Relaxed structures from a DFT study of CH2OH adsorbed on Si-terminated Mo5Si3(110)

They can include metastable forms and reference structures, such as a clean host or a free molecule. Learned potentials proposed many of the starting structures, and made any amorphous part.

A slab (CH3Mo30OSi24), relaxed in rev-vdW-DF2 with the first 21 atoms held:
59
Lattice="10.0396 0 0 -0.743 10.012 0 0 0 22.5" pbc="T T F"
Si 9.141 0.834 6
Si 7.344 2.503 6
Si 5.547 4.172 6
Si 3.75 5.84 6
Si 1.953 7.509 6
Si 0.156 9.178 6
Mo 6.842 0.161 7.01
Mo 1.4 1.508 7.01
Mo 3.248 3.498 7.01
Mo 7.846 4.845 7.01
Mo -0.346 6.835 7.01
Mo 4.251 8.183 7.01
Si 4.121 0.834 7.129
Si 0.527 4.172 7.129
Si 6.973 7.509 7.129
Mo 8.93 2.409 8.058
Mo 5.758 2.597 8.058
Mo 5.335 5.746 8.058
Mo 2.164 5.935 8.058
Mo 1.741 9.083 8.058
Mo 8.61 9.272 8.058
Mo 5.002 0.011 9.429
Si 0.765 0.839 9.38
Si 7.472 0.833 9.379
Mo 3.235 1.652 9.429
Mo 1.408 3.352 9.422
Si 3.869 4.176 9.379
Si 7.227 4.178 9.389
Si 0.27 7.498 9.39
Si 3.631 7.5 9.379
Mo 6.09 8.327 9.421
Mo -0.36 4.995 9.451
Mo 7.86 6.684 9.45
Mo 8.916 2.445 10.745
Mo 5.738 2.579 10.709
Mo 5.374 5.733 10.739
Mo 2.125 5.938 10.733
Mo 1.746 9.09 10.708
Mo 8.614 9.236 10.735
Mo 6.828 0.131 11.723
Mo 1.4 1.522 11.731
Mo 3.224 3.483 11.725
Mo 4.263 8.18 11.73
Si 4.116 0.829 11.843
Si 0.551 4.15 11.808
Si 6.946 7.529 11.8
Mo 7.835 4.824 11.872
Mo -0.346 6.845 11.907
Si 9.132 0.829 12.737
Si 3.744 5.83 12.733
Si 7.279 2.43 12.765
Si 5.49 4.108 12.779
Si 2.002 7.543 12.76
Si 0.186 9.229 12.762
O 8.306 5.163 13.979
C 9.165 6.363 14
H 8.601 7.175 14.484
H 7.532 5.24 14.57
H -0.002 6.106 14.62

A slab (CH3Mo30OSi24), relaxed in rev-vdW-DF2 with the first 21 atoms held:
59
Lattice="10.0396 0 0 -0.743 10.012 0 0 0 22.5" pbc="T T F"
Si 9.141 0.834 6
Si 7.344 2.503 6
Si 5.547 4.172 6
Si 3.75 5.84 6
Si 1.953 7.509 6
Si 0.156 9.178 6
Mo 6.842 0.161 7.01
Mo 1.4 1.508 7.01
Mo 3.248 3.498 7.01
Mo 7.846 4.845 7.01
Mo -0.346 6.835 7.01
Mo 4.251 8.183 7.01
Si 4.121 0.834 7.129
Si 0.527 4.172 7.129
Si 6.973 7.509 7.129
Mo 8.93 2.409 8.058
Mo 5.758 2.597 8.058
Mo 5.335 5.746 8.058
Mo 2.164 5.935 8.058
Mo 1.741 9.083 8.058
Mo 8.61 9.272 8.058
Mo 5.006 0.017 9.429
Si 0.759 0.844 9.374
Si 7.457 0.847 9.391
Mo 3.24 1.655 9.428
Mo 1.408 3.357 9.432
Si 3.886 4.16 9.38
Si 7.213 4.16 9.388
Mo -0.358 4.989 9.428
Mo 7.852 6.691 9.425
Si 0.274 7.506 9.375
Si 3.63 7.513 9.373
Mo 6.099 8.341 9.436
Mo 5.352 5.781 10.71
Mo 2.144 5.92 10.72
Mo 1.749 9.102 10.709
Mo 8.576 9.255 10.724
Mo 8.945 2.429 10.755
Mo 5.746 2.574 10.786
Mo 1.436 1.52 11.707
Mo 3.245 3.51 11.735
Mo 7.862 4.895 11.74
Mo -0.354 6.824 11.734
Mo 4.228 8.174 11.719
Mo 6.854 0.116 11.799
Si 4.12 0.831 11.812
Si 0.531 4.174 11.843
Si 6.973 7.505 11.847
Si 9.217 0.825 12.728
Si 5.55 4.256 12.727
Si 3.738 5.854 12.748
Si 0.158 9.171 12.735
Si 7.353 2.591 12.816
Si 1.95 7.523 12.753
O 6.5 0.356 14.105
H 5.538 0.197 14.22
C 6.807 1.753 14.481
H 5.9 2.222 14.893
H 7.587 1.724 15.255

A slab (CH3Mo30OSi24), relaxed in rev-vdW-DF2 with the first 21 atoms held:
59
Lattice="10.0396 0 0 -0.743 10.012 0 0 0 22.5" pbc="T T F"
Si 9.141 0.834 6
Si 7.344 2.503 6
Si 5.547 4.172 6
Si 3.75 5.84 6
Si 1.953 7.509 6
Si 0.156 9.178 6
Mo 6.842 0.161 7.01
Mo 1.4 1.508 7.01
Mo 3.248 3.498 7.01
Mo 7.846 4.845 7.01
Mo -0.346 6.835 7.01
Mo 4.251 8.183 7.01
Si 4.121 0.834 7.129
Si 0.527 4.172 7.129
Si 6.973 7.509 7.129
Mo 8.93 2.409 8.058
Mo 5.758 2.597 8.058
Mo 5.335 5.746 8.058
Mo 2.164 5.935 8.058
Mo 1.741 9.083 8.058
Mo 8.61 9.272 8.058
Mo 5.002 0.018 9.431
Si 0.789 0.825 9.376
Si 7.466 0.833 9.38
Mo 3.249 1.656 9.438
Mo 1.403 3.351 9.436
Si 3.86 4.186 9.383
Si 7.22 4.173 9.378
Mo -0.354 4.987 9.421
Mo 7.859 6.693 9.421
Si 0.306 7.519 9.382
Si 3.601 7.506 9.38
Mo 6.083 8.318 9.427
Mo 8.941 2.423 10.74
Mo 5.744 2.581 10.726
Mo 5.356 5.757 10.734
Mo 8.57 9.272 10.696
Mo 2.154 5.903 10.768
Mo 1.778 9.12 10.808
Mo 6.833 0.156 11.743
Mo 1.41 1.546 11.719
Mo 3.241 3.476 11.741
Mo 7.864 4.86 11.733
Mo -0.388 6.812 11.709
Mo 4.334 8.195 11.699
Si 0.519 4.178 11.843
Si 6.987 7.504 11.843
Si 4.128 0.826 11.857
Si 0.08 9.148 12.703
Si 9.154 0.847 12.764
Si 7.335 2.502 12.761
Si 5.551 4.159 12.755
Si 3.806 5.855 12.772
Si 1.971 7.483 12.774
C 1.823 8.059 14.62
O 0.728 9.08 14.604
H 1.086 9.967 14.825
H 2.738 8.547 14.978
H 1.51 7.27 15.316

A slab (CH3Mo30OSi24), relaxed in rev-vdW-DF2 with the first 21 atoms held:
59
Lattice="10.0396 0 0 -0.743 10.012 0 0 0 22.5" pbc="T T F"
Si 9.141 0.834 6
Si 7.344 2.503 6
Si 5.547 4.172 6
Si 3.75 5.84 6
Si 1.953 7.509 6
Si 0.156 9.178 6
Mo 6.842 0.161 7.01
Mo 1.4 1.508 7.01
Mo 3.248 3.498 7.01
Mo 7.846 4.845 7.01
Mo -0.346 6.835 7.01
Mo 4.251 8.183 7.01
Si 4.121 0.834 7.129
Si 0.527 4.172 7.129
Si 6.973 7.509 7.129
Mo 8.93 2.409 8.058
Mo 5.758 2.597 8.058
Mo 5.335 5.746 8.058
Mo 2.164 5.935 8.058
Mo 1.741 9.083 8.058
Mo 8.61 9.272 8.058
Mo 5.001 0.016 9.431
Si 0.76 0.846 9.383
Si 7.469 0.859 9.38
Mo 3.237 1.644 9.438
Mo 1.41 3.359 9.436
Si 7.212 4.144 9.382
Si 3.884 4.158 9.377
Mo -0.351 4.991 9.421
Mo 7.852 6.686 9.421
Si 0.279 7.51 9.378
Si 3.627 7.511 9.38
Mo 6.1 8.336 9.427
Mo 5.333 5.786 10.696
Mo 2.151 5.923 10.74
Mo 1.757 9.099 10.726
Mo 8.601 9.251 10.734
Mo 8.961 2.421 10.768
Mo 5.725 2.558 10.808
Mo 6.836 0.078 11.699
Mo 1.421 1.516 11.741
Mo 3.211 3.486 11.72
Mo 7.866 4.889 11.708
Mo -0.359 6.816 11.733
Mo 4.255 8.193 11.743
Si 0.521 4.179 11.843
Si 6.979 7.495 11.843
Si 4.13 0.828 11.857
Si 5.571 4.249 12.703
Si 9.131 0.778 12.772
Si 7.373 2.487 12.773
Si 3.739 5.827 12.764
Si 1.953 7.518 12.761
Si 0.169 9.175 12.755
C 6.786 2.589 14.618
O 5.698 3.617 14.606
H 4.838 3.207 14.845
H 6.352 1.643 14.967
H 7.552 2.943 15.32

A slab (CH3Mo30OSi24), relaxed in rev-vdW-DF2 with the first 21 atoms held:
59
Lattice="10.0396 0 0 -0.743 10.012 0 0 0 22.5" pbc="T T F"
Si 9.141 0.834 6
Si 7.344 2.503 6
Si 5.547 4.172 6
Si 3.75 5.84 6
Si 1.953 7.509 6
Si 0.156 9.178 6
Mo 6.842 0.161 7.01
Mo 1.4 1.508 7.01
Mo 3.248 3.498 7.01
Mo 7.846 4.845 7.01
Mo -0.346 6.835 7.01
Mo 4.251 8.183 7.01
Si 4.121 0.834 7.129
Si 0.527 4.172 7.129
Si 6.973 7.509 7.129
Mo 8.93 2.409 8.058
Mo 5.758 2.597 8.058
Mo 5.335 5.746 8.058
Mo 2.164 5.935 8.058
Mo 1.741 9.083 8.058
Mo 8.61 9.272 8.058
Mo 5.001 0.017 9.422
Si 0.774 0.842 9.371
Si 7.471 0.837 9.378
Mo 3.232 1.66 9.431
Si 3.866 4.172 9.371
Si 7.213 4.18 9.369
Mo -0.368 5.003 9.413
Mo 7.844 6.699 9.424
Si 0.271 7.516 9.37
Si 3.623 7.506 9.378
Mo 6.088 8.331 9.428
Mo 1.395 3.365 9.529
Mo 8.969 2.452 10.728
Mo 5.75 2.6 10.728
Mo 5.324 5.75 10.729
Mo 2.124 5.892 10.728
Mo 1.738 9.092 10.728
Mo 8.604 9.283 10.729
Mo 6.848 0.163 11.723
Mo 7.805 4.876 11.718
Mo -0.38 6.874 11.718
Mo 4.25 8.176 11.723
Si 4.178 0.781 11.815
Mo 1.473 1.421 11.768
Mo 3.341 3.432 11.767
Si 6.959 7.521 11.839
Si 0.347 4.338 11.938
Si 7.371 2.508 12.743
Si 1.95 7.482 12.743
Si 9.147 0.848 12.75
Si 5.576 4.183 12.809
Si 3.737 5.833 12.751
Si 0.146 9.148 12.808
O 1.996 2.809 13.518
C 0.91 3.817 13.725
H 0.098 3.328 14.286
H 1.338 4.664 14.284
H 2.373 2.462 14.354
